Relaxed structures from a DFT study of the coincidence interface of Al-terminated θ-CuAl2(001) with O-terminated α-quartz SiO2(0001)

They can include metastable forms and reference structures, such as a clean host or a free molecule. Learned potentials proposed many of the starting structures, and made any amorphous part.

A slab (Al60Cu30O60Si25), relaxed in r2SCAN with the first 33 atoms held:
175
Lattice="6.0007 6.0007 0 -12.0015 6.0007 0 0 0 35.1363" pbc="T T F"
Si 0.973 8.276 14.809
Si -8.948 5.575 15.018
Si -3.844 6.82 15.073
Si -0.735 3.488 15.192
Si -7.188 10.127 15.215
O -0.461 8.734 15.304
O -10.153 6.341 15.784
O -2.442 6.659 15.927
O -5.091 6.608 16.011
O 2.003 7.923 16.004
O 3.545 3.69 16.099
O -2.027 3.926 16.144
O -8.274 4.513 16.081
O 0.512 3.317 16.183
Al -1.923 8.589 16.175
O -5.868 10.186 16.164
Cu -9.641 8.009 17.026
Al -11.25 5.637 17.071
Al -2.028 5.475 17.246
Al -3.192 2.905 17.26
Cu 2.129 6.307 17.425
Al 0.736 4.32 17.659
Al -5.433 6.169 17.694
Al 3.356 4.197 17.805
Al -7.807 4.883 17.877
Cu -5.854 8.768 17.973
Cu 0.384 1.928 18.427
Al 4.371 6.695 18.43
Al -0.073 6.829 18.429
Cu -5.693 3.621 18.476
Al -7.758 7.617 18.618
Al -4.044 9.908 18.848
Cu -3.624 4.786 18.85
O -3.374 9.676 6.244
O -3.314 3.793 6.388
O 5.19 6.37 6.351
O -8.554 7.696 6.504
O 1.964 5.748 6.65
O -11.318 6.262 6.769
O -2.172 4.087 7.487
O -5.648 9.23 7.675
Si -3.938 9.389 7.668
O -6.102 7.889 7.753
Si -0.451 0.545 7.926
Si -3.738 4.108 7.918
Si -7.824 7.869 7.867
O 2.854 6.037 7.953
Si 1.296 5.559 8.114
O -4.397 5.5 8.356
O -3.399 8.023 8.394
O -0.482 1.967 8.649
O 0.955 4.141 8.738
O 0.331 6.691 8.75
O -8.164 9.229 8.715
O -3.733 10.579 8.779
O -4.307 2.962 8.873
O -8.034 6.658 8.952
O 5.35 5.462 9.067
Si -3.839 6.748 9.231
Si 0.058 3.125 9.613
Si -8.848 5.519 9.72
Si 0.945 7.833 9.732
Si -7.411 10.206 9.721
O -2.521 6.206 10.017
O -1.183 3.923 10.262
O -4.95 7.103 10.357
O -7.767 4.627 10.531
O -0.203 8.504 10.631
O -6.323 9.414 10.621
O 3.476 4.821 10.723
O 2.001 7.07 10.689
O 0.938 2.506 10.823
O -9.845 6.168 10.842
Si -1.92 5.128 11.028
Si -5.653 8.151 11.332
Si -6.897 3.689 11.467
Si 2.719 5.932 11.577
Si -10.452 7.34 11.753
O -3.119 4.429 11.87
O -0.886 5.911 11.999
O -5.757 4.56 12.23
O -6.766 7.325 12.179
O 1.603 5.106 12.434
O -4.537 8.745 12.358
O 3.742 6.754 12.514
O -1.891 9.011 12.582
O 0.38 0.747 12.727
O -9.288 7.962 12.723
Si -4.309 4.616 12.928
Si 0.255 5.685 13.111
Si -3.333 9.235 13.25
Si -7.8 7.768 13.326
Si -1.02 0.805 13.525
O -9.505 4.759 13.743
O -4.008 6.037 13.689
O 0.734 7.041 13.815
O -4.243 3.463 14.041
O -7.146 9.101 13.973
O -0.406 4.709 14.212
O -1.106 2.171 14.387
O -7.863 6.652 14.517
O 4.768 5.628 14.614
O -3.394 8.402 14.715
Cu -1.881 8.475 18.728
Cu -9.747 6.343 19.033
Cu -1.038 4.276 19.364
Cu -4.086 7.4 19.383
Cu 2.039 7.691 19.436
Cu -7.033 10.353 19.55
Al -2.123 6.318 20.472
Al 0.945 5.438 20.614
Al -5.126 5.423 20.708
Al -6.01 8.344 20.69
Al -0.111 8.4 20.73
Al -0.184 2.303 20.753
Al 2.864 3.502 20.783
Al -3.109 3.509 20.881
Al 3.907 6.304 20.924
Al -7.958 6.375 20.919
Al -2.886 9.227 20.968
Al -4.906 11.169 20.99
Cu -10.083 7.376 21.762
Cu -1.027 4.4 21.862
Cu 1.916 7.401 21.893
Cu -6.996 4.375 21.961
Cu -4.046 7.326 21.952
Cu -7.016 10.318 21.977
Al -0.094 0.409 23.123
Al -1.999 2.325 23.113
Al -4.991 3.434 23.146
Al 1.008 3.391 23.052
Al -3.051 5.342 23.094
Al -0.075 6.402 23.08
Al -8.036 8.302 23.099
Al -9.073 5.298 23.176
Al 2.883 5.279 23.175
Al -6.074 6.406 23.179
Al -1.96 8.285 23.248
Al -4.99 9.365 23.184
Cu -1.022 4.358 24.28
Cu -10.056 7.348 24.288
Cu 1.966 7.359 24.304
Cu -7.027 4.363 24.395
Cu -4.04 7.347 24.372
Cu -7.042 10.333 24.361
Al -0.081 2.305 25.461
Al -3.078 3.415 25.477
Al 2.897 3.383 25.497
Al 1.014 5.298 25.466
Al -8.006 6.42 25.519
Al -1.974 6.389 25.503
Al 4.007 6.398 25.504
Al -0.068 8.295 25.531
Al -4.994 11.308 25.51
Al -4.982 5.306 25.557
Al -6.093 8.304 25.555
Al -3.092 9.409 25.566
Cu -1.032 4.337 26.739
Cu -10.057 7.355 26.776
Cu -4.043 7.357 26.845
Cu 1.975 7.353 26.768
Cu -7.052 10.36 26.81
Cu -7.033 4.346 26.853
Al -1.953 2.282 27.731
Al -4.906 3.447 27.749
Al 1.015 3.419 27.741
Al 2.847 5.265 27.733
Al -1.896 8.198 27.748
Al -0.113 0.427 27.758
Al -9.126 5.298 27.778
Al -3.07 5.277 27.77
Al -0.056 6.353 27.768
Al -6.171 6.475 27.77
Al -8.018 8.309 27.781
Al -4.965 9.461 27.791

A slab (Al60Cu30O60Si25, net moment 1.7 μB), relaxed in r2SCAN with the first 33 atoms held:
175
Lattice="6.0007 6.0007 0 -12.0015 6.0007 0 0 0 35.1363" pbc="T T F"
Si 0.973 8.276 14.809
Si -8.948 5.575 15.018
Si -3.844 6.82 15.073
Si -0.735 3.488 15.192
Si -7.188 10.127 15.215
O -0.461 8.734 15.304
O -10.153 6.341 15.784
O -2.442 6.659 15.927
O -5.091 6.608 16.011
O 2.003 7.923 16.004
O 3.545 3.69 16.099
O -2.027 3.926 16.144
O -8.274 4.513 16.081
O 0.512 3.317 16.183
Al -1.923 8.589 16.175
O -5.868 10.186 16.164
Cu -9.641 8.009 17.026
Al -11.25 5.637 17.071
Al -2.028 5.475 17.246
Al -3.192 2.905 17.26
Cu 2.129 6.307 17.425
Al 0.736 4.32 17.659
Al -5.433 6.169 17.694
Al 3.356 4.197 17.805
Al -7.807 4.883 17.877
Cu -5.854 8.768 17.973
Cu 0.384 1.928 18.427
Al 4.371 6.695 18.43
Al -0.073 6.829 18.429
Cu -5.693 3.621 18.476
Al -7.758 7.617 18.618
Al -4.044 9.908 18.848
Cu -3.624 4.786 18.85
O -3.501 9.713 6.349
O -0.26 0.688 6.425
O -3.261 3.976 6.419
O -8.598 7.808 6.379
O 1.543 5.706 6.526
O -10.903 6.519 7.26
O -6.265 7.831 7.454
O -2.166 4.123 7.597
O 2.669 5.831 7.672
Si -7.907 7.77 7.833
Si -4.074 9.252 7.754
O -5.75 9.099 7.931
Si -0.341 0.579 8.035
Si -3.747 4.03 7.962
Si 1.141 5.421 8.066
O -3.458 7.803 8.178
O 0.854 3.962 8.637
O -4.451 5.329 8.588
O -4.344 2.746 8.689
O -8.239 6.422 8.659
O 5.202 5.302 8.839
O -8.241 9 8.841
O 0.291 6.512 8.908
O -0.69 1.845 8.952
O -3.819 10.295 8.993
Si -3.895 6.703 9.249
Si -0.031 3.112 9.685
Si -8.951 5.438 9.704
Si 0.897 7.78 9.725
Si -7.515 10.151 9.687
O -2.595 6.332 10.141
O -5.057 7.264 10.224
O -1.211 4.04 10.252
O 3.323 4.899 10.537
O -0.261 8.587 10.499
O -7.792 4.75 10.597
O -9.93 6.253 10.724
O -6.462 9.517 10.747
O 1.951 7.187 10.793
O 0.881 2.592 10.92
Si -1.936 5.209 11.073
Si -5.687 8.236 11.325
Si -6.906 3.725 11.436
Si 2.695 5.966 11.545
Si -10.464 7.373 11.751
O -3.102 4.443 11.897
O -0.88 5.973 12.028
O -5.736 4.554 12.194
O -6.721 7.33 12.19
O -4.51 8.784 12.299
O 1.61 5.117 12.423
O 3.809 6.692 12.453
O -1.876 9.016 12.551
O -9.249 7.949 12.677
O 0.418 0.741 12.755
Si -4.311 4.619 12.934
Si 0.269 5.689 13.121
Si -3.316 9.239 13.232
Si -7.779 7.762 13.324
Si -1.003 0.797 13.521
O -9.487 4.761 13.731
O -4.025 6.045 13.685
O 0.762 7.033 13.827
O -4.251 3.468 14.042
O -7.144 9.104 13.969
O -0.4 4.701 14.201
O -1.113 2.176 14.364
O -7.862 6.651 14.512
O 4.767 5.63 14.614
O -3.392 8.397 14.686
Cu -1.882 8.475 18.721
Cu -9.746 6.342 19.031
Cu -1.038 4.273 19.363
Cu -4.086 7.399 19.382
Cu 2.039 7.692 19.435
Cu -7.032 10.354 19.549
Al -2.123 6.317 20.47
Al 0.944 5.439 20.613
Al -5.126 5.424 20.707
Al -6.009 8.344 20.69
Al -0.112 8.401 20.729
Al -0.184 2.303 20.754
Al 2.863 3.503 20.783
Al -3.109 3.509 20.881
Al 3.907 6.304 20.923
Al -7.958 6.374 20.918
Al -2.882 9.225 20.964
Al -4.904 11.169 20.99
Cu -10.082 7.376 21.761
Cu -1.027 4.4 21.862
Cu 1.915 7.401 21.891
Cu -6.996 4.376 21.961
Cu -4.045 7.326 21.951
Cu -7.015 10.319 21.976
Al -0.093 0.41 23.123
Al -1.998 2.325 23.112
Al -4.991 3.434 23.145
Al 1.009 3.391 23.052
Al -3.051 5.342 23.093
Al -0.075 6.402 23.079
Al -8.035 8.303 23.098
Al -9.072 5.299 23.176
Al 2.884 5.278 23.174
Al -6.073 6.407 23.178
Al -1.96 8.286 23.247
Al -4.989 9.365 23.183
Cu -1.022 4.359 24.279
Cu -10.055 7.348 24.288
Cu 1.966 7.359 24.302
Cu -7.026 4.363 24.394
Cu -4.039 7.347 24.371
Cu -7.041 10.334 24.36
Al -0.08 2.305 25.461
Al -3.078 3.415 25.477
Al 2.898 3.383 25.497
Al 1.015 5.298 25.465
Al -8.005 6.421 25.518
Al -1.973 6.389 25.502
Al 4.008 6.399 25.503
Al -0.067 8.296 25.53
Al -4.993 11.309 25.51
Al -4.981 5.307 25.556
Al -6.091 8.305 25.555
Al -3.091 9.409 25.565
Cu -1.031 4.337 26.738
Cu -10.057 7.356 26.776
Cu -4.042 7.358 26.844
Cu 1.975 7.353 26.767
Cu -7.051 10.36 26.81
Cu -7.033 4.347 26.852
Al -1.952 2.282 27.731
Al -4.906 3.446 27.749
Al 1.016 3.42 27.741
Al 2.848 5.265 27.733
Al -1.895 8.198 27.747
Al -0.113 0.427 27.758
Al -9.125 5.298 27.777
Al -3.071 5.276 27.769
Al -0.055 6.353 27.767
Al -6.169 6.475 27.77
Al -8.016 8.308 27.78
Al -4.964 9.461 27.791

A slab (Al60Cu30O60Si25), relaxed in r2SCAN with the first 33 atoms held:
175
Lattice="6.0007 6.0007 0 -12.0015 6.0007 0 0 0 34.8177" pbc="T T F"
Si 0.973 8.276 17.443
Si -8.948 5.575 17.652
Si -3.844 6.82 17.707
Si -0.735 3.488 17.827
Si -7.188 10.127 17.85
O -0.461 8.734 17.938
O -10.153 6.341 18.419
O -5.091 6.608 18.646
O -2.442 6.659 18.562
O 2.003 7.923 18.639
O 3.545 3.69 18.733
O -8.274 4.513 18.716
O 0.512 3.317 18.818
O -2.027 3.926 18.778
Al -1.923 8.589 18.81
O -5.868 10.186 18.799
Al -11.25 5.637 19.706
Cu -9.641 8.009 19.661
Al -3.192 2.905 19.895
Al -2.028 5.475 19.881
Cu 2.129 6.307 20.059
Al 0.736 4.32 20.294
Al -5.433 6.169 20.328
Al 3.356 4.197 20.44
Al -7.807 4.883 20.512
Cu -5.854 8.768 20.608
Cu 0.384 1.928 21.062
Cu -5.693 3.621 21.111
Al 4.371 6.695 21.065
Al -0.073 6.829 21.063
Al -7.758 7.617 21.253
Cu -3.624 4.786 21.485
Al -4.044 9.908 21.483
Cu -6.763 3.514 6.39
Cu -10.059 6.162 6.776
Cu 2.149 6.913 7.133
Cu -0.445 3.132 7.383
Al -8.195 7.547 7.46
Cu -7.275 9.765 7.454
Al -8.304 4.813 7.576
Al -5.569 5.148 7.752
Cu -3.744 6.589 7.815
Al 0.858 5.005 7.879
Al -2.082 8.179 7.936
Al 0.586 8.42 7.988
Al -1.936 5.003 8.308
Al -5.479 11.02 8.328
Al 1.275 1.804 8.395
Al -2.377 2.28 8.431
Al -5.582 8.084 8.479
Al 3.459 5.498 8.563
O -2.378 9.696 9.135
O -5.322 3.848 9.223
O -9.07 7.864 9.228
O -0.489 5.339 9.407
O -4.94 9.635 9.437
O -2.738 3.759 9.538
O 1.938 5.143 9.522
O -11.424 6.47 9.545
O 4.003 6.903 9.711
O -6.554 7.572 9.878
Si -4.136 4.121 10.316
Si -3.541 9.536 10.275
Si 0.683 5.504 10.513
Si -7.98 7.955 10.467
Si -0.627 0.789 10.603
O -4.241 5.659 10.782
O -3.35 8.12 11.025
O 0.552 7.003 11.102
O -8.066 9.467 11.079
O -0.355 2.213 11.267
O -3.579 10.726 11.344
O -4.2 3.189 11.624
O 5.304 5.617 11.686
O -8.33 6.977 11.708
O 0.796 4.484 11.753
Si -3.75 6.781 11.837
Si 1.046 7.949 12.327
Si -7.399 10.291 12.297
Si 0.062 3.229 12.449
Si -8.832 5.642 12.441
O -2.434 6.179 12.563
O -4.902 7.122 12.918
O -7.627 4.756 13.04
O -6.285 9.385 13.025
O -1.26 3.81 13.144
O 2.059 7.073 13.209
O -0.165 8.55 13.211
O 3.481 4.787 13.333
O 1.011 2.466 13.485
O -9.867 6.068 13.604
Si -1.983 5.135 13.718
Si -5.656 8.174 13.89
Si -6.902 3.727 14.049
Si 2.696 5.929 14.162
O -3.283 4.527 14.432
Si -10.455 7.303 14.476
O -0.973 5.965 14.666
O -6.81 7.39 14.708
O -5.849 4.587 14.915
O 1.52 5.134 14.947
O -4.593 8.815 14.919
O -1.994 9.038 15.034
O 3.719 6.734 15.104
O 0.333 0.736 15.372
O -9.288 7.953 15.393
Si -4.387 4.645 15.589
Si 0.219 5.705 15.738
Si -3.374 9.251 15.846
Si -7.778 7.767 15.962
Si -1.075 0.808 16.17
O -4.056 6.06 16.309
O -9.506 4.766 16.358
O 0.744 7.049 16.416
O -4.252 3.454 16.636
O -7.121 9.096 16.592
O -0.401 4.682 16.8
O -1.143 2.189 16.985
O -7.831 6.608 17.093
O 4.717 5.613 17.213
O -3.392 8.385 17.268
Cu -1.887 8.476 21.341
Cu -9.748 6.346 21.675
Cu -1.058 4.271 21.969
Cu -4.096 7.401 22.029
Cu 2.03 7.699 22.059
Cu -6.995 10.366 22.161
Al -2.118 6.326 23.125
Al 0.934 5.433 23.244
Al 2.894 3.489 23.346
Al -0.229 2.287 23.355
Al -5.112 5.421 23.386
Al -6.021 8.341 23.352
Al -0.112 8.403 23.368
Al -3.118 3.498 23.505
Al 3.866 6.289 23.534
Al -7.94 6.357 23.536
Al -2.885 9.219 23.607
Al -4.919 11.164 23.6
Cu -10.084 7.382 24.29
Cu -1.037 4.398 24.46
Cu 1.908 7.395 24.53
Cu -6.998 4.369 24.625
Cu -4.06 7.338 24.624
Cu -7.029 10.335 24.605
Al 1.023 3.412 25.592
Al -0.105 0.461 25.673
Al -1.986 2.323 25.702
Al -3.086 5.31 25.71
Al -0.115 6.422 25.673
Al -8.02 8.28 25.669
Al -4.972 3.433 25.779
Al -9.102 5.298 25.76
Al 2.88 5.284 25.8
Al -6.094 6.415 25.841
Al -4.998 9.401 25.817
Al -2 8.291 25.909
Cu -1.019 4.365 26.916
Cu -10.06 7.365 26.876
Cu 1.978 7.342 27.01
Cu -7.033 4.355 27.137
Cu -4.068 7.376 27.136
Cu -7.069 10.366 27.053
Al -0.012 2.378 27.925
Al 1.023 5.25 27.935
Al 4.126 6.527 27.931
Al 2.873 3.342 27.975
Al -3.002 3.379 27.993
Al -4.859 5.195 28.004
Al -1.982 6.336 28.015
Al -8.075 6.437 27.995
Al -0.111 8.204 27.983
Al -6.21 8.283 28.013
Al -3.228 9.559 28.028
Al -5.071 11.428 28.002

A slab (Al60Cu30O60Si25), relaxed in r2SCAN with the first 33 atoms held:
175
Lattice="6.0007 6.0007 0 -12.0015 6.0007 0 0 0 34.3715" pbc="T T F"
Si 0.973 8.276 14.809
Si -8.948 5.575 15.018
Si -3.844 6.82 15.073
Si -0.735 3.488 15.192
Si -7.188 10.127 15.215
O -0.461 8.734 15.304
O -10.153 6.341 15.784
O -2.442 6.659 15.927
O -5.091 6.608 16.011
O 2.003 7.923 16.004
O 3.545 3.69 16.099
O -2.027 3.926 16.144
O -8.274 4.513 16.081
O 0.512 3.317 16.183
Al -1.923 8.589 16.175
O -5.868 10.186 16.164
Cu -9.641 8.009 17.026
Al -11.25 5.637 17.071
Al -2.028 5.475 17.246
Al -3.192 2.905 17.26
Cu 2.129 6.307 17.425
Al 0.736 4.32 17.659
Al -5.433 6.169 17.694
Al 3.356 4.197 17.805
Al -7.807 4.883 17.877
Cu -5.854 8.768 17.973
Cu 0.384 1.928 18.427
Al 4.371 6.695 18.43
Al -0.073 6.829 18.429
Cu -5.693 3.621 18.476
Al -7.758 7.617 18.618
Al -4.044 9.908 18.848
Cu -3.624 4.786 18.85
O -3.353 9.678 6.251
O -3.314 3.786 6.39
O 5.187 6.36 6.353
O -8.536 7.696 6.499
O 1.962 5.743 6.648
O -11.32 6.248 6.769
O -2.171 4.086 7.485
O -5.641 9.23 7.652
Si -3.931 9.391 7.67
O -6.093 7.892 7.77
Si -0.45 0.542 7.927
Si -3.737 4.109 7.919
Si -7.816 7.871 7.867
O 2.852 6.038 7.95
Si 1.293 5.562 8.112
O -4.396 5.502 8.351
O -3.4 8.028 8.405
O -0.475 1.967 8.644
O 0.953 4.147 8.742
O 0.331 6.698 8.744
O -8.163 9.233 8.709
O -3.732 10.584 8.78
O -4.302 2.967 8.881
O -8.031 6.663 8.954
O 5.348 5.464 9.073
Si -3.838 6.746 9.232
Si 0.059 3.123 9.613
Si -8.844 5.522 9.72
Si 0.948 7.833 9.733
Si -7.411 10.204 9.722
O -2.519 6.199 10.012
O -1.184 3.915 10.264
O -4.945 7.093 10.366
O -7.761 4.625 10.525
O -0.199 8.502 10.637
O -6.319 9.406 10.612
O 3.479 4.812 10.731
O 2.003 7.061 10.684
O 0.941 2.504 10.822
O -9.838 6.168 10.846
Si -1.919 5.123 11.027
Si -5.652 8.147 11.332
Si -6.895 3.688 11.466
Si 2.72 5.927 11.578
Si -10.45 7.339 11.754
O -3.12 4.428 11.87
O -0.885 5.907 11.998
O -5.758 4.559 12.233
O -6.768 7.325 12.179
O 1.603 5.104 12.438
O -4.541 8.746 12.36
O 3.742 6.753 12.514
O -1.893 9.012 12.579
O 0.38 0.746 12.726
O -9.29 7.964 12.726
Si -4.31 4.616 12.928
Si 0.254 5.684 13.112
Si -3.334 9.236 13.25
Si -7.801 7.768 13.327
Si -1.02 0.805 13.524
O -9.505 4.759 13.743
O -4.007 6.037 13.689
O 0.733 7.042 13.813
O -4.242 3.464 14.042
O -7.146 9.102 13.973
O -0.407 4.71 14.214
O -1.105 2.171 14.385
O -7.863 6.652 14.517
O 4.769 5.628 14.613
O -3.394 8.402 14.715
Cu -1.881 8.475 18.728
Cu -9.747 6.343 19.033
Cu -1.038 4.276 19.364
Cu -4.086 7.4 19.383
Cu 2.039 7.691 19.436
Cu -7.033 10.353 19.55
Al -2.123 6.318 20.472
Al 0.945 5.438 20.614
Al -5.127 5.423 20.707
Al -6.01 8.344 20.69
Al -0.111 8.4 20.73
Al -0.184 2.303 20.753
Al 2.864 3.501 20.783
Al -3.11 3.509 20.881
Al 3.907 6.304 20.924
Al -7.958 6.374 20.919
Al -2.886 9.227 20.968
Al -4.906 11.169 20.99
Cu -10.083 7.376 21.762
Cu -1.027 4.4 21.862
Cu 1.916 7.401 21.893
Cu -6.996 4.375 21.961
Cu -4.046 7.326 21.952
Cu -7.016 10.318 21.977
Al -0.095 0.409 23.123
Al -1.999 2.324 23.113
Al -4.991 3.434 23.146
Al 1.008 3.391 23.052
Al -3.052 5.342 23.094
Al -0.076 6.402 23.08
Al -8.036 8.302 23.099
Al -9.073 5.298 23.176
Al 2.883 5.278 23.175
Al -6.074 6.406 23.179
Al -1.96 8.285 23.248
Al -4.99 9.365 23.184
Cu -1.022 4.358 24.28
Cu -10.056 7.348 24.288
Cu 1.966 7.359 24.304
Cu -7.027 4.362 24.395
Cu -4.04 7.347 24.372
Cu -7.042 10.333 24.361
Al -0.081 2.304 25.461
Al -3.078 3.415 25.477
Al 2.897 3.383 25.497
Al 1.014 5.298 25.466
Al -8.006 6.42 25.518
Al -1.974 6.388 25.503
Al 4.007 6.398 25.504
Al -0.068 8.295 25.531
Al -4.994 11.308 25.51
Al -4.982 5.306 25.557
Al -6.093 8.304 25.555
Al -3.092 9.409 25.566
Cu -1.032 4.337 26.739
Cu -10.057 7.355 26.776
Cu -4.043 7.357 26.845
Cu 1.974 7.352 26.768
Cu -7.052 10.36 26.81
Cu -7.033 4.346 26.853
Al -1.953 2.281 27.731
Al -4.906 3.446 27.749
Al 1.015 3.419 27.741
Al 2.847 5.264 27.733
Al -1.896 8.197 27.748
Al -0.113 0.427 27.758
Al -9.126 5.298 27.778
Al -3.071 5.276 27.77
Al -0.056 6.352 27.768
Al -6.171 6.475 27.77
Al -8.018 8.308 27.781
Al -4.964 9.461 27.79

A slab (Al60Cu30O60Si25, net moment 1.7 μB), relaxed in r2SCAN with the first 33 atoms held:
175
Lattice="6.0007 6.0007 0 -12.0015 6.0007 0 0 0 34.3715" pbc="T T F"
Si 0.973 8.276 14.809
Si -8.948 5.575 15.018
Si -3.844 6.82 15.073
Si -0.735 3.488 15.192
Si -7.188 10.127 15.215
O -0.461 8.734 15.304
O -10.153 6.341 15.784
O -2.442 6.659 15.927
O -5.091 6.608 16.011
O 2.003 7.923 16.004
O 3.545 3.69 16.099
O -2.027 3.926 16.144
O -8.274 4.513 16.081
O 0.512 3.317 16.183
Al -1.923 8.589 16.175
O -5.868 10.186 16.164
Cu -9.641 8.009 17.026
Al -11.25 5.637 17.071
Al -2.028 5.475 17.246
Al -3.192 2.905 17.26
Cu 2.129 6.307 17.425
Al 0.736 4.32 17.659
Al -5.433 6.169 17.694
Al 3.356 4.197 17.805
Al -7.807 4.883 17.877
Cu -5.854 8.768 17.973
Cu 0.384 1.928 18.427
Al 4.371 6.695 18.43
Al -0.073 6.829 18.429
Cu -5.693 3.621 18.476
Al -7.758 7.617 18.618
Al -4.044 9.908 18.848
Cu -3.624 4.786 18.85
O -8.402 7.799 6.346
O -3.241 3.991 6.433
O -3.402 9.896 6.409
O -0.126 0.866 6.504
O 1.453 5.661 6.532
O -10.825 6.734 7.441
O -5.712 9.032 7.458
O -2.176 4.083 7.644
O 2.598 5.775 7.662
O -6.18 7.674 7.7
Si -4.054 9.256 7.704
Si -7.854 7.735 7.863
Si -3.771 4.017 7.962
Si -0.316 0.612 8.088
Si 1.074 5.371 8.078
O -3.485 7.803 8.171
O -4.423 2.726 8.626
O 0.783 3.907 8.638
O -4.458 5.316 8.604
O 5.224 5.237 8.719
O -8.246 6.401 8.682
O -8.242 8.997 8.81
O 0.26 6.47 8.946
O -3.848 10.264 8.988
O -0.779 1.785 9.083
Si -3.896 6.699 9.245
Si -7.519 10.16 9.644
Si -0.07 3.08 9.731
Si -8.979 5.41 9.706
Si 0.875 7.768 9.709
O -2.569 6.33 10.102
O -1.217 4.028 10.318
O -5.014 7.244 10.276
O 3.36 4.937 10.511
O -0.263 8.575 10.512
O -7.823 4.717 10.599
O -9.957 6.224 10.729
O -6.436 9.503 10.66
O 1.976 7.217 10.752
O 0.891 2.581 10.935
Si -1.957 5.224 11.082
Si -5.69 8.241 11.319
Si -6.929 3.705 11.443
Si 2.694 5.99 11.518
Si -10.475 7.35 11.76
O -3.156 4.474 11.871
O -0.922 5.994 12.057
O -5.782 4.549 12.22
O -6.747 7.35 12.17
O -4.552 8.818 12.322
O 1.582 5.139 12.359
O 3.787 6.698 12.464
O -1.904 8.986 12.548
O -9.266 7.925 12.691
O 0.398 0.721 12.755
Si -4.343 4.626 12.934
Si 0.26 5.695 13.11
Si -3.334 9.239 13.237
Si -7.788 7.761 13.326
Si -1.019 0.796 13.526
O -9.482 4.764 13.729
O -4.044 6.05 13.685
O 0.77 7.026 13.831
O -4.255 3.469 14.036
O -7.155 9.107 13.965
O -0.383 4.688 14.19
O -1.118 2.176 14.367
O -7.856 6.649 14.514
O 4.755 5.63 14.619
O -3.4 8.399 14.692
Cu -1.882 8.474 18.72
Cu -9.746 6.342 19.031
Cu -1.038 4.273 19.362
Cu -4.086 7.399 19.382
Cu 2.039 7.692 19.435
Cu -7.032 10.354 19.549
Al -2.122 6.317 20.47
Al 0.944 5.438 20.612
Al -5.127 5.424 20.707
Al -6.009 8.343 20.69
Al -0.112 8.401 20.729
Al -0.184 2.302 20.754
Al 2.863 3.503 20.783
Al -3.109 3.509 20.881
Al 3.906 6.304 20.923
Al -7.958 6.374 20.918
Al -2.882 9.225 20.964
Al -4.904 11.169 20.99
Cu -10.082 7.376 21.761
Cu -1.027 4.4 21.862
Cu 1.915 7.401 21.891
Cu -6.996 4.376 21.961
Cu -4.045 7.326 21.95
Cu -7.015 10.319 21.976
Al -0.093 0.409 23.122
Al -1.998 2.324 23.112
Al -4.991 3.434 23.145
Al 1.009 3.391 23.052
Al -3.051 5.342 23.093
Al -0.075 6.402 23.079
Al -8.035 8.303 23.098
Al -9.072 5.298 23.176
Al 2.884 5.278 23.174
Al -6.073 6.406 23.178
Al -1.96 8.285 23.247
Al -4.989 9.365 23.183
Cu -1.022 4.358 24.279
Cu -10.055 7.348 24.288
Cu 1.966 7.359 24.302
Cu -7.026 4.363 24.394
Cu -4.039 7.347 24.371
Cu -7.041 10.333 24.36
Al -0.08 2.304 25.461
Al -3.078 3.415 25.476
Al 2.898 3.383 25.497
Al 1.015 5.298 25.465
Al -8.005 6.42 25.518
Al -1.973 6.389 25.502
Al 4.008 6.398 25.503
Al -0.067 8.295 25.529
Al -4.993 11.308 25.509
Al -4.982 5.306 25.556
Al -6.091 8.304 25.555
Al -3.091 9.409 25.565
Cu -1.031 4.337 26.738
Cu -10.057 7.355 26.776
Cu -4.042 7.357 26.844
Cu 1.975 7.353 26.767
Cu -7.051 10.36 26.81
Cu -7.033 4.346 26.852
Al -1.952 2.282 27.731
Al -4.906 3.445 27.748
Al 1.016 3.42 27.741
Al 2.848 5.265 27.732
Al -1.895 8.198 27.747
Al -0.113 0.427 27.758
Al -9.126 5.298 27.777
Al -3.071 5.276 27.769
Al -0.055 6.353 27.767
Al -6.169 6.475 27.77
Al -8.016 8.308 27.78
Al -4.964 9.461 27.79
